Relaxed structures: Pm-3m HoTl(111) on R-3 Te4O9(0001)

3 cells of HoTl(111) on 1 of Te4O9(0001), with [1-21] along [11-20]; the film is strained by +1.7% and +1.7% in the plane and −1.0% along its normal. The learned potential PET-MAD placed the film on the substrate, for up to three pairs of terminations. DFT then relaxed up to 6 Å on each side of the interface, with the rest of the substrate held and the rest of the film rigid, and the same atoms of each slab alone.

The interface (18 Ho, 72 O, 32 Te and 18 Tl atoms), relaxed in r2SCAN+rVV10:
140
Lattice="9.2981 0 0 -4.649 8.0524 0 0 0 44.8" pbc="T T F"
O 1.53 0.21 6.731
O 8.354 1.224 6.736
O 4.066 6.623 6.734
Te 3.478 0.423 7.009
Te 7.194 2.804 7.012
Te 3.279 4.831 7.009
O -0.548 3.93 7.14
O 1.523 5.611 7.136
O -0.976 6.564 7.138
O 5.541 0.715 7.524
O 2.498 2.897 7.52
O 5.911 4.444 7.524
Te 0.001 0.003 7.854
Te 0.001 5.372 8.346
O 3.242 0.77 8.868
O 7.009 2.426 8.872
O 3.695 4.864 8.869
O 0.484 1.473 9.058
O -3.614 6.903 9.056
O 3.138 7.741 9.062
Te 6.106 0.572 9.341
Te 2.091 2.484 9.338
Te 5.755 5.006 9.341
O 0.901 4.12 9.476
O -1.53 5.22 9.48
O 0.635 6.774 9.48
O 4.01 1.288 11.625
O 6.178 2.829 11.625
O 3.759 3.936 11.625
Te -1.124 3.078 11.791
Te 2.545 5.54 11.791
Te -1.421 7.487 11.791
O 1.516 0.257 11.997
O 8.317 1.185 11.997
O 4.113 6.611 11.997
O 0.93 3.285 12.295
O -2.269 5.605 12.295
O 1.339 7.215 12.295
Te 4.649 2.684 12.741
Te 0 0 13.178
O -1.339 3.522 13.625
O 2.269 5.132 13.625
O -0.93 7.451 13.625
O 5.63 1.499 13.923
O 3.132 2.427 13.923
O 5.185 4.126 13.923
Te 1.421 3.25 14.128
Te -2.545 5.197 14.128
Te 1.124 7.658 14.128
O 0.639 1.396 14.295
O -3.759 6.801 14.295
O 3.12 7.908 14.295
O -0.639 3.972 16.437
O 1.529 5.513 16.437
O -0.89 6.62 16.437
Te 2.545 0.172 16.604
Te 7.877 2.118 16.604
Te 3.525 5.762 16.604
O 4.113 1.242 16.809
O 6.165 2.941 16.809
O 3.668 3.869 16.809
O 7.029 0.236 17.107
O 1.339 1.847 17.107
O 5.579 5.969 17.107
Te 0 5.368 17.554
Te 4.649 2.684 17.991
O -0.93 2.083 18.437
O 3.31 6.206 18.437
O -2.38 7.816 18.437
O 0.981 4.183 18.735
O -1.517 5.111 18.735
O 0.536 6.81 18.735
Te 1.124 2.29 18.941
Te -3.228 5.934 18.941
Te 2.104 7.881 18.941
O 5.539 1.433 19.107
O 3.12 2.539 19.107
O 5.288 4.08 19.107
O 3.958 6.607 21.109
O 1.503 0.24 21.182
O 8.198 1.319 21.36
O -1.106 6.606 21.391
Te 3.213 4.661 21.545
O 1.54 5.615 21.684
Te 3.427 0.467 21.756
O -0.428 3.852 21.799
Te 7.145 2.973 21.926
Te 4.564 7.994 22.241
O 2.359 2.918 22.259
Te -0.092 5.563 22.7
O 0.662 7.88 22.857
O -2.463 4.753 23.043
O 3.96 4.796 23.251
O 2.883 0.62 23.538
O 6.788 2.216 23.607
O 0.513 1.665 24.156
Te 2.133 2.617 24.203
O 1.084 4.257 24.282
O 2.864 7.774 24.489
Te 5.852 0.555 24.611
O -3.764 6.649 24.592
Te 5.661 4.802 24.655
Ho -0.031 0.205 25.639
O 0.705 7.082 25.945
Ho 0.065 5.019 25.996
O -2.106 5.077 25.965
Ho 4.327 2.555 26.427
Tl 7.521 2.26 27.395
Tl 3.23 5.198 27.356
Tl 2.648 0.265 27.462
Ho -2.933 5.267 28.003
Ho 1.21 7.677 27.994
Ho 1.142 2.816 28.449
Tl 4.417 7.916 29.186
Tl 4.421 2.642 29.476
Tl -0.209 5.36 29.485
Ho 2.951 5.351 30.533
Ho -1.802 7.974 30.528
Ho 7.446 2.528 30.55
Tl 1.331 2.599 31.537
Tl 5.98 5.283 31.537
Tl 1.331 7.967 31.537
Ho 4.431 2.599 32.604
Ho -0.218 5.283 32.604
Ho 4.431 7.967 32.604
Tl 7.531 2.604 33.69
Tl 2.882 5.288 33.69
Tl -1.767 7.972 33.69
Ho 1.324 2.601 34.74
Ho 5.973 5.285 34.74
Ho 1.324 7.969 34.74
Tl 4.426 2.604 36.071
Tl -0.223 5.288 36.071
Tl 4.426 7.972 36.071
Ho 7.523 2.602 36.913
Ho 2.874 5.287 36.913
Ho -1.775 7.971 36.913
Tl 1.331 2.604 37.889
Tl 5.98 5.288 37.889
Tl 1.331 7.972 37.889

The strained slab of Pm-3m HoTl(111) alone (18 Ho and 18 Tl atoms), relaxed in r2SCAN+rVV10:
36
Lattice="9.2981 0 0 -4.649 8.0524 0 0 0 25.6" pbc="T T F"
Ho 4.388 2.58 7.091
Ho -0.261 5.264 7.091
Ho 4.388 7.948 7.091
Tl 7.495 2.593 7.522
Tl 2.846 5.277 7.522
Tl -1.803 7.962 7.522
Ho 1.294 2.59 8.88
Ho 5.943 5.274 8.88
Ho 1.294 7.958 8.88
Tl 4.4 2.603 10.105
Tl -0.249 5.287 10.105
Tl 4.4 7.971 10.105
Ho 7.489 2.586 11.088
Ho 2.84 5.27 11.088
Ho -1.809 7.955 11.088
Tl 1.3 2.602 12.188
Tl 5.949 5.287 12.188
Tl 1.3 7.971 12.188
Ho 4.399 2.602 13.254
Ho -0.25 5.287 13.254
Ho 4.399 7.971 13.254
Tl 7.5 2.607 14.34
Tl 2.851 5.291 14.34
Tl -1.798 7.975 14.34
Ho 1.293 2.605 15.39
Ho 5.942 5.289 15.39
Ho 1.293 7.973 15.39
Tl 4.395 2.607 16.721
Tl -0.254 5.291 16.721
Tl 4.395 7.976 16.721
Ho 7.491 2.606 17.564
Ho 2.842 5.29 17.564
Ho -1.807 7.974 17.564
Tl 1.3 2.607 18.54
Tl 5.949 5.292 18.54
Tl 1.3 7.976 18.54
